Relaxed structures: Pbcn FeAl3Si2(110) on Pm-3m RuAl(110)

1 cell of FeAl3Si2(110) on 6 of RuAl(110), with [1-10] along [1-10]; the film is strained by −0.9% and −4.8% in the plane and +1.4% along its normal. The learned potential PET-MAD placed the film on the substrate, for up to three pairs of terminations. DFT then relaxed up to 6 Å on each side of the interface, with the rest of the substrate held and the rest of the film rigid, and the same atoms of each slab alone.

The interface (72 Al, 12 Fe, 36 Ru and 24 Si atoms), relaxed in r2SCAN+rVV10:
144
Lattice="0 8.4249 0 -8.9359 0 0 0 0 38.4" pbc="T T F"
Ru -8.933 2.103 7.118
Ru -5.954 2.103 7.118
Ru -2.975 2.103 7.118
Ru -8.933 6.316 7.118
Ru -5.954 6.316 7.118
Ru -2.975 6.316 7.118
Al -7.444 4.21 7.152
Al -4.465 4.21 7.152
Al -1.486 4.21 7.152
Al -7.444 8.422 7.152
Al -4.465 8.422 7.152
Al -1.486 8.422 7.152
Al -7.445 2.102 9.19
Al -4.466 2.102 9.19
Al -1.487 2.102 9.19
Ru -8.934 4.208 9.224
Ru -5.955 4.208 9.224
Ru -2.977 4.208 9.224
Al -7.445 6.315 9.19
Al -4.466 6.315 9.19
Al -1.487 6.315 9.19
Ru -8.934 8.421 9.224
Ru -5.955 8.421 9.224
Ru -2.977 8.421 9.224
Ru -8.934 2.105 11.293
Ru -5.956 2.105 11.293
Ru -2.977 2.105 11.293
Al -7.445 4.211 11.309
Al -4.467 4.211 11.309
Al -1.488 4.211 11.309
Ru -8.934 6.317 11.293
Ru -5.956 6.317 11.293
Ru -2.977 6.317 11.293
Al -7.445 8.423 11.309
Al -4.467 8.423 11.309
Al -1.488 8.423 11.309
Al -7.42 2.101 13.383
Al -4.454 2.099 13.412
Al -1.522 2.1 13.381
Ru -8.934 4.209 13.376
Ru -5.938 4.201 13.432
Ru -2.996 4.207 13.428
Al -7.411 6.312 13.381
Al -4.479 6.311 13.412
Al -1.513 6.313 13.383
Ru -5.937 8.419 13.428
Ru -2.995 8.414 13.432
Ru 0.001 8.421 13.376
Ru -0.01 2.109 15.412
Ru -8.923 6.321 15.412
Ru -5.938 2.098 15.531
Al -7.43 4.21 15.496
Al -1.513 4.206 15.485
Ru -2.995 6.31 15.531
Al -7.42 8.418 15.485
Al -1.503 8.423 15.496
Ru -2.969 2.095 15.562
Al -4.462 4.2 15.605
Ru -5.964 6.308 15.562
Al -4.471 8.412 15.605
Al -7.497 2.131 17.402
Al -1.437 6.343 17.402
Al -4.46 2.092 17.506
Al -1.393 2.088 17.531
Al -7.54 6.3 17.531
Al -4.473 6.305 17.506
Ru -8.892 0.013 17.58
Ru -0.041 4.225 17.58
Ru -6.012 0.006 17.972
Ru -5.994 4.196 17.951
Ru -2.922 4.218 17.973
Ru -2.939 8.409 17.95
Si -8.059 0.871 19.623
Si -0.875 5.083 19.623
Al -7.865 3.553 19.659
Si -4.458 3.978 19.72
Al -1.068 7.764 19.658
Si -4.476 8.19 19.719
Al -2.913 1.85 19.819
Al -6.02 6.063 19.82
Al -5.821 1.865 19.895
Al -3.113 6.078 19.896
Si -0.668 2.249 21.016
Si -8.265 6.462 21.016
Al -2.377 4.08 21.562
Al -6.557 8.293 21.563
Fe -8.852 0.185 21.838
Fe -4.423 0.687 21.754
Fe -0.082 4.397 21.838
Fe -4.511 4.9 21.756
Al -2.195 0.312 21.9
Al -6.739 4.526 21.902
Si -5.144 2.702 22.414
Si -3.792 6.915 22.415
Al -7.745 2.267 22.768
Al -1.188 6.479 22.769
Al -3.335 1.52 23.89
Al -1.1 3.55 23.916
Si -3.66 4.096 23.869
Al -5.597 5.734 23.893
Al -7.833 7.763 23.919
Si -5.277 8.309 23.869
Si -0.769 1.005 23.977
Si -8.164 5.217 23.977
Al -5.494 2.556 25.074
Al -3.432 6.78 25.069
Si -8.092 2.492 25.367
Si -0.841 6.699 25.37
Fe -4.468 0.492 26.016
Fe -4.469 4.707 26.016
Fe -8.933 0.363 26.137
Al -6.701 0.429 26.08
Al -2.233 0.43 26.079
Fe -8.933 4.576 26.137
Al -6.701 4.635 26.078
Al -2.234 4.638 26.073
Si -3.667 2.564 26.783
Si -5.264 6.777 26.778
Al -1.001 2.518 27.113
Al -7.929 6.729 27.111
Si -5.253 3.978 28.162
Si -3.681 8.191 28.164
Si -8.126 1.057 28.295
Al -5.588 1.423 28.269
Si -0.81 5.268 28.291
Al -3.348 5.636 28.267
Al -1.137 7.864 28.347
Al -7.796 3.655 28.355
Al -3.34 2.546 29.314
Al -5.602 6.755 29.306
Si -0.856 2.472 29.674
Si -8.082 6.683 29.672
Fe -4.485 0.457 30.178
Fe -4.453 4.671 30.178
Fe -0.026 0.361 30.337
Fe -8.909 4.575 30.34
Al -6.708 0.348 30.707
Al -2.233 4.568 30.704
Al -2.272 0.47 30.758
Al -6.668 4.688 30.77
Si -5.176 2.527 30.935
Si -3.772 6.741 30.937
Al -8.07 2.506 31.366
Al -0.863 6.718 31.371

The strained slab of Pbcn FeAl3Si2(110) alone (36 Al, 12 Fe and 24 Si atoms), relaxed in r2SCAN+rVV10:
72
Lattice="0 8.4249 0 -8.9359 0 0 0 0 25.6" pbc="T T F"
Al -5.474 1.313 6.802
Al -7.992 3.71 6.82
Si -5.332 3.934 6.793
Al -3.458 5.526 6.801
Al -0.939 7.922 6.817
Si -3.6 8.146 6.791
Si -8.13 1.163 6.894
Si -0.802 5.375 6.893
Al -3.493 2.561 8.118
Al -5.44 6.773 8.117
Si -0.803 2.475 8.419
Si -8.13 6.688 8.419
Al -2.227 0.34 8.97
Al -6.695 0.486 9.009
Al -6.706 4.553 8.973
Al -2.237 4.701 9.009
Fe -4.453 0.472 9.101
Fe -4.479 4.685 9.102
Fe -8.918 0.36 9.2
Fe -0.014 4.572 9.199
Si -5.302 2.56 9.851
Si -3.631 6.774 9.851
Al -7.887 2.495 10.169
Al -1.046 6.708 10.171
Al -3.359 1.378 11.212
Si -3.638 3.99 11.23
Al -5.572 5.593 11.216
Si -5.297 8.204 11.229
Si -0.831 1.034 11.325
Al -1.1 3.629 11.283
Si -8.101 5.247 11.325
Al -7.832 7.842 11.286
Al -5.493 2.529 12.44
Al -3.432 6.753 12.435
Si -8.091 2.465 12.733
Si -0.84 6.672 12.736
Al -6.7 0.402 13.446
Al -2.233 0.403 13.445
Fe -4.467 0.466 13.382
Al -6.701 4.609 13.443
Al -2.233 4.611 13.439
Fe -4.468 4.68 13.381
Fe -8.932 0.336 13.502
Fe -8.932 4.549 13.503
Si -3.667 2.538 14.149
Si -5.264 6.75 14.144
Al -1 2.491 14.478
Al -7.929 6.702 14.476
Si -5.252 3.951 15.528
Si -3.68 8.165 15.529
Al -5.588 1.396 15.634
Al -3.348 5.609 15.633
Si -8.125 1.03 15.661
Al -7.795 3.628 15.721
Si -0.809 5.241 15.657
Al -1.137 7.837 15.713
Al -3.339 2.519 16.68
Al -5.601 6.728 16.671
Si -0.855 2.445 17.04
Si -8.082 6.656 17.037
Fe -4.484 0.431 17.543
Fe -4.452 4.645 17.544
Fe -0.026 0.335 17.702
Fe -8.908 4.548 17.706
Al -6.707 0.322 18.073
Al -2.272 0.443 18.123
Al -2.232 4.541 18.069
Al -6.667 4.662 18.136
Si -5.175 2.501 18.3
Si -3.771 6.714 18.302
Al -8.069 2.479 18.732
Al -0.862 6.691 18.737

The interface (72 Al, 12 Fe, 36 Ru and 24 Si atoms), relaxed in r2SCAN+rVV10:
144
Lattice="0 8.4249 0 -8.9359 0 0 0 0 38.4" pbc="T T F"
Ru -8.933 2.103 7.221
Ru -5.954 2.103 7.221
Ru -2.975 2.103 7.221
Ru -8.933 6.316 7.221
Ru -5.954 6.316 7.221
Ru -2.975 6.316 7.221
Al -7.444 4.21 7.255
Al -4.465 4.21 7.255
Al -1.486 4.21 7.255
Al -7.444 8.422 7.255
Al -4.465 8.422 7.255
Al -1.486 8.422 7.255
Al -7.445 2.102 9.293
Al -4.466 2.102 9.293
Al -1.487 2.102 9.293
Ru -8.934 4.208 9.327
Ru -5.955 4.208 9.327
Ru -2.977 4.208 9.327
Al -7.445 6.315 9.293
Al -4.466 6.315 9.293
Al -1.487 6.315 9.293
Ru -8.934 8.421 9.327
Ru -5.955 8.421 9.327
Ru -2.977 8.421 9.327
Ru -8.934 2.105 11.396
Ru -5.956 2.105 11.396
Ru -2.977 2.105 11.396
Al -7.445 4.211 11.412
Al -4.467 4.211 11.412
Al -1.488 4.211 11.412
Ru -8.934 6.317 11.396
Ru -5.956 6.317 11.396
Ru -2.977 6.317 11.396
Al -7.445 8.423 11.412
Al -4.467 8.423 11.412
Al -1.488 8.423 11.412
Ru -2.978 0.004 13.524
Al -7.437 2.101 13.479
Al -4.467 2.106 13.494
Al -1.504 2.104 13.467
Ru -8.929 4.205 13.528
Ru -5.955 4.217 13.525
Ru -2.976 4.211 13.523
Al -7.428 6.316 13.467
Al -4.466 6.318 13.494
Al -1.496 6.314 13.479
Ru -5.957 8.423 13.523
Ru -0.004 8.417 13.528
Ru -0.035 2.088 15.538
Ru -8.897 6.3 15.538
Ru -5.957 2.104 15.585
Ru -2.969 2.121 15.605
Ru -5.964 6.334 15.605
Ru -2.976 6.316 15.584
Al -7.42 4.198 15.681
Al -4.465 4.212 15.654
Al -1.459 4.203 15.669
Al -7.473 8.416 15.669
Al -4.468 8.424 15.654
Al -1.513 8.41 15.68
Al -7.583 2.041 17.452
Al -1.35 6.253 17.451
Al -4.435 2.035 17.584
Al -1.442 2.138 17.6
Al -4.497 6.247 17.585
Al -7.49 6.35 17.6
Ru -6.001 0.073 17.894
Ru -5.831 4.14 17.928
Ru -8.807 4.162 17.934
Ru -2.931 4.285 17.893
Ru -3.101 8.352 17.928
Ru -0.125 8.374 17.933
Al -6.596 2.28 19.66
Si -4.159 3.378 19.658
Al -2.334 6.494 19.661
Si -4.771 7.591 19.659
Al -1.45 3.973 19.817
Al -7.482 8.184 19.816
Al -2.331 1.266 19.889
Al -6.598 5.48 19.889
Fe -0.063 1.8 20.279
Fe -8.867 6.013 20.279
Fe -4.595 1.27 20.464
Fe -4.334 5.482 20.464
Si -8.162 3.823 20.971
Si -0.768 8.035 20.973
Al -5.64 3.626 21.613
Al -3.289 7.839 21.614
Al -1.215 2.554 22.31
Al -7.714 6.767 22.311
Al -5.69 0.402 22.396
Si -8.164 1.006 22.363
Al -3.239 4.614 22.395
Si -0.765 5.218 22.364
Si -3.737 2.048 22.531
Si -5.192 6.261 22.53
Al -7.957 3.672 23.612
Al -0.97 7.885 23.615
Si -5.28 3.558 24.029
Si -3.65 7.771 24.03
Al -6.711 1.499 24.609
Al -2.236 1.51 24.624
Fe -0.011 1.599 24.588
Al -6.693 5.722 24.622
Al -2.217 5.711 24.609
Fe -8.918 5.812 24.589
Fe -4.464 1.442 24.739
Fe -4.464 5.653 24.739
Si -0.839 3.65 25.384
Si -8.087 7.869 25.391
Al -3.435 3.584 25.683
Al -5.498 7.79 25.685
Si -0.83 0.841 26.792
Al -7.856 2.485 26.829
Si -8.102 5.051 26.789
Al -1.075 6.697 26.828
Al -3.387 0.526 26.881
Si -5.306 2.156 26.867
Al -5.545 4.737 26.878
Si -3.627 6.372 26.871
Al -1.042 3.621 27.942
Al -7.892 7.837 27.946
Si -3.642 3.559 28.255
Si -5.293 7.772 28.257
Fe -8.931 1.546 28.88
Fe -8.934 5.76 28.875
Fe -4.464 1.441 28.979
Fe -4.466 5.653 28.98
Al -6.714 1.445 29.087
Al -2.239 1.55 29.104
Al -2.218 5.651 29.084
Al -6.693 5.758 29.099
Si -8.134 3.647 29.7
Si -0.798 7.856 29.703
Al -5.433 3.56 30.008
Al -3.497 7.775 30
Al -5.479 0.593 31.246
Si -8.147 0.726 31.174
Al -0.945 2.422 31.215
Al -3.452 4.807 31.246
Si -0.788 4.939 31.178
Al -7.986 6.631 31.211
Si -3.6 2.203 31.255
Si -5.331 6.414 31.253

The strained slab of Pbcn FeAl3Si2(110) alone (36 Al, 12 Fe and 24 Si atoms), relaxed in r2SCAN+rVV10:
72
Lattice="0 8.4249 0 -8.9359 0 0 0 0 25.6" pbc="T T F"
Al -0.896 3.626 6.805
Al -8.027 7.838 6.805
Si -3.755 3.614 7.182
Si -5.165 7.826 7.182
Al -2.287 1.456 7.348
Al -6.635 5.668 7.348
Al -6.707 1.591 7.39
Al -2.214 5.803 7.391
Fe -0.037 1.584 7.839
Fe -8.884 5.797 7.84
Fe -4.5 1.455 8.015
Fe -4.422 5.668 8.015
Si -8.078 3.682 8.466
Si -0.844 7.894 8.466
Al -5.576 3.589 8.834
Al -3.345 7.802 8.834
Al -1.146 2.489 9.828
Al -7.776 6.702 9.828
Al -5.601 0.491 9.921
Si -8.149 0.862 9.882
Al -3.319 4.704 9.921
Si -0.772 5.074 9.882
Si -3.707 2.144 10.038
Si -5.213 6.357 10.038
Al -7.928 3.628 11.098
Al -0.99 7.841 11.102
Si -5.25 3.563 11.44
Si -3.671 7.775 11.442
Al -6.699 1.496 12.117
Al -2.23 1.51 12.107
Fe 0 1.564 12.093
Al -6.691 5.722 12.104
Al -2.221 5.709 12.117
Fe -8.92 5.776 12.093
Fe -4.46 1.433 12.226
Fe -4.46 5.645 12.225
Si -0.835 3.642 12.87
Si -8.083 7.861 12.878
Al -3.43 3.576 13.169
Al -5.494 7.782 13.171
Si -0.826 0.833 14.278
Al -7.851 2.477 14.315
Si -8.098 5.043 14.276
Al -1.071 6.689 14.314
Al -3.382 0.518 14.367
Si -5.301 2.148 14.353
Al -5.541 4.729 14.364
Si -3.622 6.364 14.357
Al -1.037 3.613 15.428
Al -7.888 7.829 15.432
Si -3.637 3.551 15.741
Si -5.288 7.764 15.743
Fe -8.927 1.538 16.366
Fe -8.93 5.752 16.361
Fe -4.46 1.433 16.465
Fe -4.461 5.645 16.466
Al -6.709 1.437 16.573
Al -2.234 1.541 16.59
Al -2.213 5.643 16.57
Al -6.689 5.75 16.585
Si -8.13 3.639 17.186
Si -0.793 7.848 17.19
Al -5.429 3.552 17.494
Al -3.492 7.767 17.486
Al -5.474 0.585 18.732
Si -8.143 0.718 18.66
Si -3.596 2.195 18.741
Al -0.94 2.414 18.701
Al -3.447 4.799 18.732
Si -0.784 4.931 18.665
Si -5.326 6.406 18.74
Al -7.981 6.623 18.697
